Relaxed structures: P-3m1 Rb2PtC2(11-20) on I4/mmm Ca4P2O(101)

3 cells of Rb2PtC2(11-20) on 4 of Ca4P2O(101), with [1-100] along [010]; the film is strained by +0.6% and −3.3% in the plane and +1.7% along its normal. The learned potential PET-MAD placed the film on the substrate, for up to three pairs of terminations. DFT then relaxed up to 6 Å on each side of the interface, with the rest of the substrate held and the rest of the film rigid, and the same atoms of each slab alone.

The interface (54 C, 80 Ca, 20 O, 40 P, 27 Pt and 54 Rb atoms), relaxed in r2SCAN+rVV10:
275
Lattice="-8.9659 0 0 0 -15.6634 0 0 0 57.6" pbc="T T F"
Ca -6.73 -9.398 6.638
Ca -2.247 -9.398 6.638
Ca -4.489 -1.567 6.638
Ca -0.006 -1.567 6.638
O -4.489 -8.831 6.738
O -0.006 -8.831 6.738
O -6.731 -0.999 6.738
O -2.248 -0.999 6.738
Ca -6.731 -14.697 7.856
Ca -2.248 -14.697 7.856
Ca -4.49 -6.866 7.856
Ca -0.007 -6.866 7.856
P -6.725 -11.869 8.341
P -2.242 -11.869 8.341
P -4.484 -4.037 8.341
P -0.001 -4.037 8.341
Ca -4.484 -10.081 8.692
Ca -0.001 -10.081 8.692
Ca -6.725 -2.25 8.692
Ca -2.242 -2.25 8.692
P -6.729 -7.919 9.402
P -2.247 -7.919 9.402
P -4.488 -0.087 9.402
P -0.005 -0.087 9.402
Ca -4.482 -12.978 10.269
Ca 0.001 -12.978 10.269
Ca -6.724 -5.147 10.269
Ca -2.241 -5.147 10.269
Ca -6.724 -10.484 10.945
O -4.483 -10.476 10.944
Ca -2.241 -10.484 10.945
O 0 -10.476 10.944
Ca -4.483 -2.652 10.945
Ca 0 -2.652 10.945
O -6.724 -2.644 10.944
O -2.241 -2.644 10.944
Ca -4.483 -8.04 11.676
Ca 0 -8.04 11.676
Ca -6.724 -0.208 11.676
Ca -2.241 -0.208 11.676
P -6.724 -13.128 12.495
P -2.241 -13.128 12.495
P -4.483 -5.297 12.495
P 0 -5.297 12.495
Ca -4.483 -11.173 13.079
Ca 0 -11.173 13.079
Ca -6.724 -3.341 13.079
Ca -2.241 -3.341 13.079
P -6.724 -9.217 13.663
P -2.241 -9.217 13.663
P -4.483 -1.385 13.663
P 0 -1.385 13.663
Ca -4.483 -14.306 14.483
Ca 0 -14.306 14.483
Ca -6.724 -6.474 14.483
Ca -2.241 -6.474 14.483
Ca -6.724 -11.814 15.227
O -4.483 -11.814 15.227
Ca -2.241 -11.814 15.227
O 0 -11.814 15.227
O -6.724 -3.983 15.227
Ca -4.483 -3.983 15.227
O -2.241 -3.983 15.227
Ca 0 -3.983 15.227
Ca -4.483 -9.323 15.971
Ca 0 -9.323 15.971
Ca -6.724 -1.491 15.971
Ca -2.241 -1.491 15.971
P -6.724 -14.411 16.79
P -2.241 -14.411 16.79
P -4.483 -6.58 16.79
P 0 -6.58 16.79
Ca -4.483 -12.456 17.375
Ca 0 -12.456 17.375
Ca -6.724 -4.624 17.375
Ca -2.241 -4.624 17.375
P -6.724 -10.5 17.959
P -2.241 -10.5 17.959
P -4.483 -2.668 17.959
P 0 -2.668 17.959
Ca -4.483 -15.589 18.778
Ca 0 -15.589 18.778
Ca -6.724 -7.757 18.778
Ca -2.241 -7.757 18.778
Ca -6.724 -13.097 19.522
O -4.483 -13.097 19.522
Ca -2.241 -13.097 19.522
O 0 -13.097 19.522
O -6.724 -5.266 19.522
Ca -4.483 -5.266 19.522
O -2.241 -5.266 19.522
Ca 0 -5.266 19.522
Ca -4.483 -10.606 20.267
Ca 0 -10.606 20.267
Ca -6.724 -2.774 20.267
Ca -2.241 -2.774 20.267
P -4.483 -7.863 21.086
P 0 -7.863 21.086
P -6.724 -0.031 21.086
P -2.241 -0.031 21.086
Ca -4.483 -13.739 21.67
Ca 0 -13.739 21.67
Ca -6.724 -5.907 21.67
Ca -2.241 -5.907 21.67
P -6.722 -11.744 22.192
P -4.479 -3.911 22.209
P -0.018 -3.903 22.158
P -2.241 -11.757 22.33
Ca -2.265 -8.909 22.899
Ca -8.916 -1.145 23.007
Ca -4.531 -1.15 23.062
Ca -6.711 -8.909 23.187
Ca -6.713 -14.45 23.772
O -2.246 -6.69 23.78
Ca -8.954 -6.561 23.812
O -6.731 -6.518 23.841
O -8.96 -14.384 23.876
O -4.473 -14.405 23.876
Ca -4.507 -6.533 23.907
Ca -2.236 -14.383 24.01
Ca -6.823 -4.092 24.27
Ca -8.771 -11.907 24.361
Ca -4.67 -11.92 24.36
Ca -2.266 -3.916 24.567
P -6.775 -1.306 25.093
P -8.932 -9.092 25.381
P -4.533 -9.107 25.387
P -2.334 -1.247 25.89
Ca -2.256 -10.465 26.001
Ca -2.165 -6.992 25.985
P -0.074 -4.99 26.122
Ca -8.786 -14.764 26.174
Ca -4.587 -14.806 26.213
P -6.685 -12.899 26.189
P -4.333 -5.155 26.334
P -2.205 -13.056 26.584
Ca -6.828 -6.698 26.57
Ca -4.972 -2.603 26.8
Ca -6.739 -10.265 26.919
Ca -8.67 -2.415 26.909
C -6.898 -15.624 28.83
Pt -6.944 -13.638 28.81
C -6.872 -1.236 28.925
Rb -4.071 -12.107 29.218
Rb -0.892 -10.166 29.232
Rb -4.074 -6.879 29.247
Pt -6.846 -3.222 29.152
Rb -1.002 -14.745 29.342
C -7.001 -11.693 29.28
C -6.977 -6.458 29.347
C -6.886 -5.195 29.31
Rb -0.938 -4.977 29.288
Pt -6.979 -8.437 29.377
C -6.955 -10.434 29.452
Rb -3.787 -1.5 29.566
Rb -8.293 -1.687 31.846
Rb -5.568 -14.923 31.862
C -2.455 -11.619 31.942
C -2.404 -10.352 31.921
Pt -2.414 -8.377 31.907
C -2.442 -6.4 31.944
C -2.43 -15.573 32.034
Pt -2.477 -13.594 31.991
Rb -8.363 -12.117 31.997
Rb -5.407 -9.852 32.031
Rb -8.389 -6.924 32.04
C -2.409 -5.134 31.985
Rb -5.431 -4.645 31.987
Pt -2.362 -3.158 32.023
C -2.358 -1.175 32.064
C -6.954 -15.554 34.679
Rb -0.958 -15.043 34.679
Pt -6.899 -13.572 34.678
Rb -3.865 -12.128 34.675
C -6.842 -11.594 34.677
C -6.954 -10.333 34.679
Rb -0.958 -9.821 34.679
Pt -6.899 -8.351 34.678
Rb -3.865 -6.906 34.675
C -6.842 -6.373 34.677
C -6.954 -5.112 34.679
Rb -0.958 -4.6 34.679
Pt -6.899 -3.13 34.678
Rb -3.865 -1.685 34.675
C -6.842 -1.151 34.677
C -2.471 -15.554 37.4
Rb -5.441 -15.043 37.399
Pt -2.416 -13.572 37.398
Rb -8.348 -12.128 37.396
C -2.359 -11.594 37.398
C -2.471 -10.333 37.4
Rb -5.441 -9.821 37.399
Pt -2.416 -8.351 37.398
Rb -8.348 -6.906 37.396
C -2.359 -6.373 37.398
C -2.471 -5.112 37.4
Rb -5.441 -4.6 37.399
Pt -2.416 -3.13 37.398
Rb -8.348 -1.685 37.396
C -2.359 -1.151 37.398
C -6.954 -15.554 40.121
Rb -0.958 -15.043 40.12
Pt -6.899 -13.572 40.119
Rb -3.865 -12.128 40.117
C -6.842 -11.594 40.118
C -6.954 -10.333 40.121
Rb -0.958 -9.821 40.12
Pt -6.899 -8.351 40.119
Rb -3.865 -6.906 40.117
C -6.842 -6.373 40.118
C -6.954 -5.112 40.121
Rb -0.958 -4.6 40.12
Pt -6.899 -3.13 40.119
Rb -3.865 -1.685 40.117
C -6.842 -1.151 40.118
C -2.471 -15.554 42.842
Rb -5.441 -15.043 42.841
Pt -2.416 -13.572 42.84
Rb -8.348 -12.128 42.837
C -2.359 -11.594 42.839
C -2.471 -10.333 42.842
Rb -5.441 -9.821 42.841
Pt -2.416 -8.351 42.84
Rb -8.348 -6.906 42.837
C -2.359 -6.373 42.839
C -2.471 -5.112 42.842
Rb -5.441 -4.6 42.841
Pt -2.416 -3.13 42.84
Rb -8.348 -1.685 42.837
C -2.359 -1.151 42.839
C -6.954 -15.554 45.562
Rb -0.958 -15.043 45.562
Pt -6.899 -13.572 45.56
Rb -3.865 -12.128 45.558
C -6.842 -11.594 45.56
C -6.954 -10.333 45.562
Rb -0.958 -9.821 45.562
Pt -6.899 -8.351 45.56
Rb -3.865 -6.906 45.558
C -6.842 -6.373 45.56
C -6.954 -5.112 45.562
Rb -0.958 -4.6 45.562
Pt -6.899 -3.13 45.56
Rb -3.865 -1.685 45.558
C -6.842 -1.151 45.56
Rb -5.396 -15.044 48.161
Rb -8.397 -12.119 48.154
Rb -5.396 -9.823 48.161
Rb -8.397 -6.898 48.154
Rb -5.396 -4.602 48.161
Rb -8.397 -1.677 48.154
C -2.398 -15.542 48.389
Pt -2.417 -13.562 48.412
C -2.436 -11.585 48.388
C -2.398 -10.321 48.389
Pt -2.417 -8.341 48.412
C -2.436 -6.364 48.388
C -2.398 -5.099 48.389
Pt -2.417 -3.12 48.412
C -2.436 -1.143 48.388
C -6.87 -15.564 50.75
Pt -6.912 -13.583 50.753
C -6.943 -11.607 50.751
C -6.87 -10.343 50.75
Pt -6.912 -8.362 50.753
C -6.943 -6.386 50.751
C -6.87 -5.122 50.75
Pt -6.912 -3.141 50.753
C -6.943 -1.165 50.751
Rb -0.75 -15.225 51.004
Rb -4.096 -11.991 51.015
Rb -0.75 -10.004 51.004
Rb -4.096 -6.77 51.015
Rb -0.75 -4.783 51.004
Rb -4.096 -1.549 51.015

The strained slab of P-3m1 Rb2PtC2(11-20) alone (54 C, 27 Pt and 54 Rb atoms), relaxed in r2SCAN+rVV10:
135
Lattice="-8.9659 0 0 0 -15.6634 0 0 0 35.84" pbc="T T F"
Rb -0.679 -15.207 7.045
Rb -4.048 -11.993 7.045
Rb -0.68 -9.991 7.045
Rb -4.048 -6.775 7.046
Rb -0.68 -4.765 7.045
Rb -4.047 -1.554 7.045
C -6.804 -15.572 7.239
C -6.89 -11.616 7.238
C -6.805 -10.351 7.238
C -6.89 -6.395 7.236
C -6.805 -5.13 7.237
C -6.89 -1.174 7.238
Pt -6.848 -13.594 7.256
Pt -6.848 -8.373 7.254
Pt -6.848 -3.152 7.255
C -2.344 -15.548 9.65
Pt -2.357 -13.572 9.646
C -2.371 -11.595 9.648
Pt -2.358 -8.351 9.646
C -2.37 -6.374 9.649
Pt -2.357 -3.13 9.646
C -2.371 -1.153 9.648
C -2.345 -10.327 9.65
C -2.345 -5.106 9.651
Rb -5.367 -9.831 9.85
Rb -5.367 -4.61 9.85
Rb -5.366 -15.052 9.85
Rb -8.315 -12.113 9.852
Rb -8.314 -6.895 9.851
Rb -8.314 -1.672 9.852
C -6.892 -15.55 12.478
Rb -0.895 -15.038 12.477
Pt -6.836 -13.568 12.476
Rb -3.803 -12.123 12.474
C -6.78 -11.59 12.476
C -6.892 -10.329 12.478
Rb -0.895 -9.817 12.477
Pt -6.836 -8.347 12.476
Rb -3.803 -6.902 12.474
C -6.78 -6.368 12.476
C -6.892 -5.108 12.478
Rb -0.895 -4.596 12.477
Pt -6.836 -3.125 12.476
Rb -3.803 -1.681 12.474
C -6.78 -1.147 12.476
C -2.409 -15.55 15.199
Rb -5.378 -15.038 15.198
Pt -2.353 -13.568 15.197
Rb -8.286 -12.123 15.195
C -2.297 -11.59 15.196
C -2.409 -10.329 15.199
Rb -5.378 -9.817 15.198
Pt -2.353 -8.347 15.197
Rb -8.286 -6.902 15.195
C -2.297 -6.368 15.196
C -2.409 -5.108 15.199
Rb -5.378 -4.596 15.198
Pt -2.353 -3.125 15.197
Rb -8.286 -1.681 15.195
C -2.297 -1.147 15.196
C -6.892 -15.55 17.919
Rb -0.895 -15.038 17.919
Pt -6.836 -13.568 17.918
Rb -3.803 -12.123 17.916
C -6.78 -11.59 17.917
C -6.892 -10.329 17.919
Rb -0.895 -9.817 17.919
Pt -6.836 -8.347 17.918
Rb -3.803 -6.902 17.916
C -6.78 -6.368 17.917
C -6.892 -5.108 17.919
Rb -0.895 -4.596 17.919
Pt -6.836 -3.125 17.918
Rb -3.803 -1.681 17.916
C -6.78 -1.147 17.917
C -2.409 -15.55 20.64
Rb -5.378 -15.038 20.64
Pt -2.353 -13.568 20.638
Rb -8.286 -12.123 20.636
C -2.297 -11.59 20.638
C -2.409 -10.329 20.64
Rb -5.378 -9.817 20.64
Pt -2.353 -8.347 20.638
Rb -8.286 -6.902 20.636
C -2.297 -6.368 20.638
C -2.409 -5.108 20.64
Rb -5.378 -4.596 20.64
Pt -2.353 -3.125 20.638
Rb -8.286 -1.681 20.636
C -2.297 -1.147 20.638
C -6.892 -15.55 23.361
Rb -0.895 -15.038 23.36
Pt -6.836 -13.568 23.359
Rb -3.803 -12.123 23.357
C -6.78 -11.59 23.358
C -6.892 -10.329 23.361
Rb -0.895 -9.817 23.36
Pt -6.836 -8.347 23.359
Rb -3.803 -6.902 23.357
C -6.78 -6.368 23.358
C -6.892 -5.108 23.361
Rb -0.895 -4.596 23.36
Pt -6.836 -3.125 23.359
Rb -3.803 -1.681 23.357
C -6.78 -1.147 23.358
Rb -5.333 -15.04 25.96
Rb -8.334 -12.115 25.953
Rb -5.333 -9.819 25.96
Rb -8.334 -6.894 25.953
Rb -5.333 -4.598 25.96
Rb -8.334 -1.673 25.953
C -2.336 -15.537 26.188
Pt -2.355 -13.558 26.211
C -2.373 -11.581 26.187
C -2.336 -10.316 26.188
Pt -2.355 -8.337 26.211
C -2.373 -6.36 26.187
C -2.336 -5.095 26.188
Pt -2.355 -3.116 26.211
C -2.373 -1.139 26.187
C -6.807 -15.56 28.549
C -6.88 -11.603 28.549
C -6.807 -10.339 28.549
C -6.88 -6.381 28.549
C -6.807 -5.118 28.549
C -6.88 -1.16 28.549
Pt -6.85 -13.579 28.552
Pt -6.85 -8.358 28.552
Pt -6.85 -3.137 28.552
Rb -0.687 -15.221 28.803
Rb -4.033 -11.987 28.813
Rb -0.687 -10 28.803
Rb -4.033 -6.766 28.813
Rb -0.687 -4.779 28.803
Rb -4.033 -1.545 28.813

The interface (54 C, 80 Ca, 20 O, 40 P, 27 Pt and 54 Rb atoms), relaxed in r2SCAN+rVV10:
275
Lattice="-8.9659 0 0 0 -15.6634 0 0 0 57.6" pbc="T T F"
Ca -6.736 -14.617 6.685
Ca -2.253 -14.617 6.685
Ca -4.494 -6.786 6.685
Ca -0.011 -6.786 6.685
P -6.723 -12.042 7.23
P -2.24 -12.042 7.23
P -8.965 -4.21 7.23
P -4.482 -4.21 7.23
Ca -8.965 -10.269 7.273
Ca -4.482 -10.269 7.273
Ca -6.723 -2.438 7.273
Ca -2.24 -2.438 7.273
P -6.736 -8.018 7.989
P -2.253 -8.018 7.989
P -4.494 -0.186 7.989
P -0.011 -0.186 7.989
Ca -4.484 -13.083 9.066
Ca -0.002 -13.083 9.066
Ca -6.726 -5.252 9.066
Ca -2.243 -5.252 9.066
Ca -6.724 -10.553 9.618
Ca -2.241 -10.553 9.618
O -4.483 -10.5 9.594
O 0 -10.5 9.594
O -6.725 -2.668 9.594
Ca -4.483 -2.721 9.618
O -2.242 -2.668 9.594
Ca 0 -2.721 9.618
Ca -8.964 -8.144 10.345
Ca -4.481 -8.144 10.345
Ca -6.723 -0.312 10.345
Ca -2.24 -0.312 10.345
P -6.726 -13.193 11.253
P -2.243 -13.193 11.253
P -4.484 -5.361 11.253
P -0.001 -5.361 11.253
Ca -4.483 -11.173 11.767
Ca 0 -11.173 11.767
Ca -6.724 -3.341 11.767
Ca -2.241 -3.341 11.767
P -6.724 -9.217 12.351
P -2.241 -9.217 12.351
P -4.483 -1.385 12.351
P 0 -1.385 12.351
Ca -4.483 -14.306 13.17
Ca 0 -14.306 13.17
Ca -6.724 -6.474 13.17
Ca -2.241 -6.474 13.17
Ca -6.724 -11.814 13.914
O -4.483 -11.814 13.914
Ca -2.241 -11.814 13.914
O 0 -11.814 13.914
O -6.724 -3.983 13.914
Ca -4.483 -3.983 13.914
O -2.241 -3.983 13.914
Ca 0 -3.983 13.914
Ca -4.483 -9.323 14.658
Ca 0 -9.323 14.658
Ca -6.724 -1.491 14.658
Ca -2.241 -1.491 14.658
P -6.724 -14.411 15.478
P -2.241 -14.411 15.478
P -4.483 -6.58 15.478
P 0 -6.58 15.478
Ca -4.483 -12.456 16.062
Ca 0 -12.456 16.062
Ca -6.724 -4.624 16.062
Ca -2.241 -4.624 16.062
P -6.724 -10.5 16.646
P -2.241 -10.5 16.646
P -4.483 -2.668 16.646
P 0 -2.668 16.646
Ca -4.483 -15.589 17.465
Ca 0 -15.589 17.465
Ca -6.724 -7.757 17.465
Ca -2.241 -7.757 17.465
Ca -6.724 -13.097 18.21
O -4.483 -13.097 18.21
Ca -2.241 -13.097 18.21
O 0 -13.097 18.21
O -6.724 -5.266 18.21
Ca -4.483 -5.266 18.21
O -2.241 -5.266 18.21
Ca 0 -5.266 18.21
Ca -4.483 -10.606 18.954
Ca 0 -10.606 18.954
Ca -6.724 -2.774 18.954
Ca -2.241 -2.774 18.954
P -4.483 -7.863 19.773
P 0 -7.863 19.773
P -6.724 -0.031 19.773
P -2.241 -0.031 19.773
Ca -4.483 -13.739 20.357
Ca 0 -13.739 20.357
Ca -6.724 -5.907 20.357
Ca -2.241 -5.907 20.357
P -6.724 -11.783 20.942
P -2.241 -11.783 20.942
P -4.483 -3.952 20.942
P 0 -3.952 20.942
Ca -6.734 -8.996 21.73
Ca -8.947 -1.168 21.739
Ca -2.184 -8.987 21.761
Ca -4.554 -1.159 21.78
O -4.515 -14.353 22.532
Ca -2.269 -14.417 22.465
O -0.032 -14.412 22.523
O -6.699 -6.566 22.524
Ca -4.46 -6.58 22.472
O -2.209 -6.508 22.52
Ca -6.761 -14.352 22.586
Ca -8.931 -6.517 22.578
Ca -4.385 -11.879 23.053
Ca -2.351 -4.033 23.059
Ca -0.072 -11.932 23.215
Ca -6.659 -4.101 23.216
P -4.412 -9.123 23.933
P -8.909 -9.169 23.979
P -6.796 -1.342 23.981
P -2.329 -1.295 24
Ca -0.227 -14.876 24.775
Ca -4.445 -14.733 24.797
Ca -6.536 -7.023 24.785
Ca -2.244 -6.887 24.772
P -2.255 -12.96 25.077
P -4.467 -5.141 25.068
P -6.869 -13.048 25.258
P -8.818 -5.247 25.292
Ca -6.558 -10.216 25.409
Ca -0.162 -2.417 25.485
Ca -2.363 -10.175 25.654
Ca -4.404 -2.389 25.728
Ca -6.844 -0.006 26.445
Ca -8.86 -7.919 26.508
O -2.101 -8.177 26.592
O -4.664 -0.364 26.649
O -6.609 -8.367 26.737
O -0.09 -0.513 26.751
Ca -2.453 -15.546 27.103
Ca -4.282 -7.552 27.056
Rb -0.237 -12.498 28.242
Rb -6.325 -4.742 28.77
Rb -6.275 -10.026 29.203
Rb -0.698 -6.391 29.207
Pt -3.272 -3.299 29.23
C -3.479 -5.282 29.298
Rb -0.158 -1.682 29.344
Rb -5.752 -14.983 29.362
C -3.046 -11.774 29.373
C -3.189 -10.517 29.382
C -3.562 -6.541 29.437
C -3.065 -1.336 29.383
Pt -2.902 -13.748 29.497
Pt -3.407 -8.547 29.496
C -2.915 -0.089 29.571
Pt -7.583 -13.587 31.821
C -7.664 -11.614 31.83
Pt -7.786 -8.37 31.825
C -7.833 -6.397 31.78
C -7.755 -5.13 31.797
C -7.539 -15.572 31.861
C -7.681 -10.347 31.871
Rb -1.676 -10.018 31.931
Pt -7.665 -3.162 31.87
C -7.585 -1.176 31.91
Rb -4.63 -12.037 31.974
Rb -1.827 -4.61 31.994
Rb -4.612 -1.763 31.957
Rb -1.542 -15.038 32.14
Rb -4.846 -6.904 32.064
C -3.25 -15.576 34.641
Rb -6.219 -15.064 34.641
Pt -3.195 -13.593 34.639
Rb -0.161 -12.149 34.637
C -3.138 -11.615 34.639
C -3.25 -10.355 34.641
Rb -6.219 -9.843 34.641
Pt -3.195 -8.372 34.639
Rb -0.161 -6.928 34.637
C -3.138 -6.394 34.639
C -3.25 -5.133 34.641
Rb -6.219 -4.622 34.641
Pt -3.195 -3.151 34.639
Rb -0.161 -1.707 34.637
C -3.138 -1.173 34.639
C -7.733 -15.576 37.362
Rb -1.736 -15.064 37.361
Pt -7.678 -13.593 37.36
Rb -4.644 -12.149 37.358
C -7.621 -11.615 37.36
C -7.733 -10.355 37.362
Rb -1.736 -9.843 37.361
Pt -7.678 -8.372 37.36
Rb -4.644 -6.928 37.358
C -7.621 -6.394 37.36
C -7.733 -5.133 37.362
Rb -1.736 -4.622 37.361
Pt -7.678 -3.151 37.36
Rb -4.644 -1.707 37.358
C -7.621 -1.173 37.36
C -3.25 -15.576 40.083
Rb -6.219 -15.064 40.082
Pt -3.195 -13.593 40.081
Rb -0.161 -12.149 40.079
C -3.138 -11.615 40.08
C -3.25 -10.355 40.083
Rb -6.219 -9.843 40.082
Pt -3.195 -8.372 40.081
Rb -0.161 -6.928 40.079
C -3.138 -6.394 40.08
C -3.25 -5.133 40.083
Rb -6.219 -4.622 40.082
Pt -3.195 -3.151 40.081
Rb -0.161 -1.707 40.079
C -3.138 -1.173 40.08
C -7.733 -15.576 42.803
Rb -1.736 -15.064 42.803
Pt -7.678 -13.593 42.802
Rb -4.644 -12.149 42.799
C -7.621 -11.615 42.801
C -7.733 -10.355 42.803
Rb -1.736 -9.843 42.803
Pt -7.678 -8.372 42.802
Rb -4.644 -6.928 42.799
C -7.621 -6.394 42.801
C -7.733 -5.133 42.803
Rb -1.736 -4.622 42.803
Pt -7.678 -3.151 42.802
Rb -4.644 -1.707 42.799
C -7.621 -1.173 42.801
C -3.25 -15.576 45.524
Rb -6.219 -15.064 45.523
Pt -3.195 -13.593 45.522
Rb -0.161 -12.149 45.52
C -3.138 -11.615 45.522
C -3.25 -10.355 45.524
Rb -6.219 -9.843 45.523
Pt -3.195 -8.372 45.522
Rb -0.161 -6.928 45.52
C -3.138 -6.394 45.522
C -3.25 -5.133 45.524
Rb -6.219 -4.622 45.523
Pt -3.195 -3.151 45.522
Rb -0.161 -1.707 45.52
C -3.138 -1.173 45.522
Rb -1.692 -15.066 48.123
Rb -4.692 -12.141 48.116
Rb -1.692 -9.844 48.123
Rb -4.692 -6.919 48.116
Rb -1.692 -4.623 48.123
Rb -4.692 -1.698 48.116
C -7.697 -11.607 48.35
C -7.697 -6.386 48.35
C -7.697 -1.165 48.35
C -7.66 -15.563 48.351
Pt -7.679 -13.584 48.374
C -7.66 -10.342 48.351
Pt -7.679 -8.363 48.374
C -7.66 -5.121 48.351
Pt -7.679 -3.142 48.374
C -3.166 -15.585 50.712
Pt -3.208 -13.605 50.715
C -3.239 -11.628 50.712
C -3.166 -10.364 50.712
Pt -3.208 -8.383 50.715
C -3.239 -6.407 50.712
C -3.166 -5.143 50.712
Pt -3.208 -3.162 50.715
C -3.239 -1.186 50.712
Rb -6.011 -15.247 50.966
Rb -0.392 -12.012 50.977
Rb -6.011 -10.025 50.966
Rb -0.392 -6.791 50.977
Rb -6.011 -4.804 50.966
Rb -0.392 -1.57 50.977
